Relaxed crystal structures

BiAl2O5 (P4/mmm), relaxed in r2SCAN+rVV10:
{"group": "P4/mmm", "cell": {"a": 3.627, "c": 7.62}, "sites": [["Bi", "1a", 0, 0, 0], ["Al", "2h", 0.5, 0.5, 0.281], ["O", "1d", 0.5, 0.5, 0.5], ["O", "4i", 0, 0.5, 0.1882]]}

BiAl2O5 (Pbam), relaxed in r2SCAN+rVV10:
{"group": "Pbam", "cell": {"a": 7.583, "b": 8.285, "c": 5.729}, "sites": [["Bi", "4g", 0.1655, 0.1703, 0], ["Al", "4f", 0.5, 0, 0.2597], ["Al", "4h", 0.352, 0.3327, 0.5], ["O", "4e", 0, 0, 0.3648], ["O", "8i", 0.3722, 0.2004, 0.2548], ["O", "4h", 0.1394, 0.4133, 0.5], ["O", "4g", 0.1466, 0.4331, 0]]}

BiAl2O5 (Pmc21), relaxed in r2SCAN+rVV10:
{"group": "Pmc2_1", "cell": {"a": 5.597, "b": 8.263, "c": 7.323}, "sites": [["Bi", "2a", 0, 0.9143, 0.14], ["Bi", "2a", 0, 0.5788, 0.8285], ["Al", "4c", 0.2621, 0.7498, 0.4846], ["Al", "2b", 0.5, 0.1022, 0.3621], ["Al", "2b", 0.5, 0.3922, 0.6097], ["O", "4c", 0.289, 0.7592, -0.0078], ["O", "4c", 0.2533, 0.9534, 0.3642], ["O", "4c", 0.2539, 0.5429, 0.5981], ["O", "2b", 0.5, 0.1711, 0.1349], ["O", "2b", 0.5, 0.3289, 0.8363], ["O", "2a", 0, 0.1844, 0.1399], ["O", "2a", 0, 0.3075, 0.8256]]}

BiAl2O5 (Pnma), no spin, relaxed in r2SCAN+rVV10:
{"group": "Pnma", "cell": {"a": 7.483, "b": 11.11, "c": 8.204}, "sites": [["Bi", "4c", 0.1597, 0.25, 0.161], ["Bi", "4c", 0.8309, 0.25, 0.8268], ["Al", "8d", 0.4943, 0.1182, 0.0012], ["Al", "8d", 0.3714, 0.0009, 0.3535], ["O", "8d", 0.0278, 0.102, 0.0289], ["O", "8d", 0.3675, 0.1239, 0.2013], ["O", "8d", 0.6084, 0.1225, 0.793], ["O", "8d", 0.1475, 0.0034, 0.4183], ["O", "4c", 0.1408, 0.25, 0.4232], ["O", "4c", 0.8392, 0.25, 0.5588]]}

BiAl2O5 (Pnnm), relaxed in r2SCAN+rVV10:
{"group": "Pnnm", "cell": {"a": 7.31, "b": 8.239, "c": 11.227}, "sites": [["Bi", "4g", 0.1526, 0.1678, 0], ["Bi", "4g", 0.1542, 0.1669, 0.5], ["Al", "4f", 0.5, 0, 0.1286], ["Al", "4f", 0.5, 0, 0.3668], ["Al", "8h", 0.3738, 0.3537, 0.2521], ["O", "4e", 0, 0, 0.1247], ["O", "4e", 0, 0, 0.3383], ["O", "8h", 0.3686, 0.2028, 0.128], ["O", "8h", 0.3919, 0.2072, 0.3752], ["O", "8h", 0.1469, 0.4187, 0.2536], ["O", "4g", 0.1544, 0.4331, 0], ["O", "4g", 0.1585, 0.4433, 0.5]]}

BiAl2O5 (P21), relaxed in r2SCAN+rVV10:
{"group": "P2_1", "cell": {"a": 8.263, "b": 8.413, "c": 6.131, "beta": 97.51}, "sites": [["Bi", "2a", 0.7273, 0, 1.0479], ["Al", "2a", 0.7118, 0.0132, 0.5598], ["Bi", "2a", 0.1278, 0.1184, 0.345], ["Al", "2a", 0.3885, 0.8658, 0.2365], ["Al", "2a", 0.9767, 0.2243, 0.7827], ["Al", "2a", 0.5304, 0.7585, 0.7446], ["O", "2a", 0.2407, 0.3599, 0.2203], ["O", "2a", 0.3635, 0.6421, 0.2274], ["O", "2a", 0.1608, 0.3275, 0.7442], ["O", "2a", 0.335, 0.639, 0.6932], ["O", "2a", 0.83, 0.3727, 0.7329], ["O", "2a", 0.6398, 0.5814, 0.7846], ["O", "2a", 0.9545, 0.1335, 1.0447], ["O", "2a", 0.9263, 0.0738, 0.5898], ["O", "2a", 0.5035, 0.8629, 0.9969], ["O", "2a", 0.5281, 0.8709, 0.4914]]}

BiAl2O5 (Pnma), relaxed in r2SCAN+rVV10:
{"group": "Pbnm", "cell": {"a": 7.352, "b": 8.3, "c": 11.091}, "sites": [["Bi", "4c", 0.1468, 0.1671, 0.25], ["Bi", "4c", 0.8368, 0.827, 0.25], ["Al", "8d", 0.4939, -0.0006, 0.12], ["Al", "8d", 0.3742, 0.3559, 0.0003], ["O", "8d", 0.0204, 0.0133, 0.1037], ["O", "8d", 0.3675, 0.2009, 0.1217], ["O", "8d", 0.6038, 0.79, 0.1261], ["O", "8d", 0.1478, 0.4198, -0.0055], ["O", "4c", 0.1619, 0.4353, 0.25], ["O", "4c", 0.8517, 0.557, 0.25]]}

BiAl2O5 (Pnma), no spin, relaxed in r2SCAN+rVV10:
{"group": "Pnma", "cell": {"a": 7.719, "b": 11.494, "c": 8.333}, "sites": [["Bi", "4c", 0.1639, 0.25, 0.1616], ["Bi", "4c", 0.851, 0.25, 0.8393], ["Al", "8d", 0.5038, 0.1219, 0.003], ["Al", "8d", 0.1725, 0.0065, 0.8091], ["O", "8d", 0.0103, 0.0523, 0.9491], ["O", "8d", 0.1463, 0.1272, 0.6832], ["O", "8d", 0.3648, 0.1228, 0.1987], ["O", "8d", 0.8717, 0.0019, 0.5938], ["O", "4c", 0.1431, 0.25, 0.4201], ["O", "4c", 0.8625, 0.25, 0.5734]]}

BiAl2O5 (Pnma), relaxed in r2SCAN+rVV10:
{"group": "Pnma", "cell": {"a": 7.481, "b": 11.109, "c": 8.206}, "sites": [["Bi", "4c", 0.1596, 0.25, 0.1612], ["Bi", "4c", 0.331, 0.25, 0.6733], ["Al", "8d", 0.0058, 0.6182, 0.5011], ["Al", "8d", 0.1286, 0.5009, 0.8536], ["O", "4c", 0.1409, 0.25, 0.4233], ["O", "4c", 0.3392, 0.25, 0.9412], ["O", "8d", 0.0277, 0.102, 0.0289], ["O", "8d", 0.1083, 0.1225, 0.7072], ["O", "8d", 0.1324, 0.6239, 0.7013], ["O", "8d", 0.1475, 0.0035, 0.4185]]}

BiAl2O5 (P21), relaxed in r2SCAN+rVV10:
{"group": "P2_1", "cell": {"a": 7.011, "b": 8.634, "c": 6.284, "beta": 111.46}, "sites": [["Bi", "2a", 0.0639, 0.435, 0.2372], ["Bi", "2a", 0.5456, 0.5841, 0.748], ["Al", "2a", 0.2535, 0.2647, 0.7551], ["Al", "2a", 0.2475, 0.7708, 0.2462], ["Al", "2a", 0.5077, 0.4472, 0.2312], ["Al", "2a", -0.0036, 0.5889, 0.7128], ["O", "2a", 0.5135, 0.3397, 0.7921], ["O", "2a", 0.005, 0.6785, 0.2646], ["O", "2a", 0.6685, 0.346, 0.4615], ["O", "2a", 0.7926, 0.7108, 0.5548], ["O", "2a", 0.8617, 0.2366, 0.0976], ["O", "2a", 0.7145, 0.843, 0.9469], ["O", "2a", 0.1328, 0.4592, 0.6099], ["O", "2a", 0.3458, 0.5677, 0.3235], ["O", "2a", 0.3631, 0.0743, 0.8788], ["O", "2a", 0.1224, 0.9729, 0.1364]]}

BiAl2O5 (P21/m), relaxed in r2SCAN+rVV10:
{"group": "P2_1/m", "cell": {"a": 7.538, "b": 11.265, "c": 8.284, "beta": 89.15}, "sites": [["Bi", "2e", 0.166, 0.25, 0.1754], ["Bi", "2e", 0.8509, 0.25, 0.8458], ["Bi", "2e", 0.6708, 0.25, 0.3305], ["Bi", "2e", 0.3334, 0.25, 0.6752], ["Al", "4f", 0.5045, 0.1198, 0.0043], ["Al", "4f", 1.0036, 0.1196, 0.504], ["Al", "4f", 0.8674, -0.0001, 0.1474], ["Al", "4f", 0.6503, 0.0054, 0.6733], ["O", "4f", -0.0254, 0.1002, -0.0213], ["O", "4f", 0.4934, 0.0642, 0.5314], ["O", "4f", 0.3864, 0.1233, 0.2093], ["O", "4f", 0.6408, 0.1267, 0.8094], ["O", "4f", 0.8798, 0.1209, 0.2986], ["O", "4f", 0.1243, 0.1236, 0.706], ["O", "4f", 0.8587, 0.0001, 0.585], ["O", "4f", 0.6438, -0.0049, 0.0829], ["O", "2e", 0.1494, 0.25, 0.4408], ["O", "2e", 0.8555, 0.25, 0.5832], ["O", "2e", 0.6611, 0.25, 0.0677], ["O", "2e", 0.3596, 0.25, 0.9406]]}
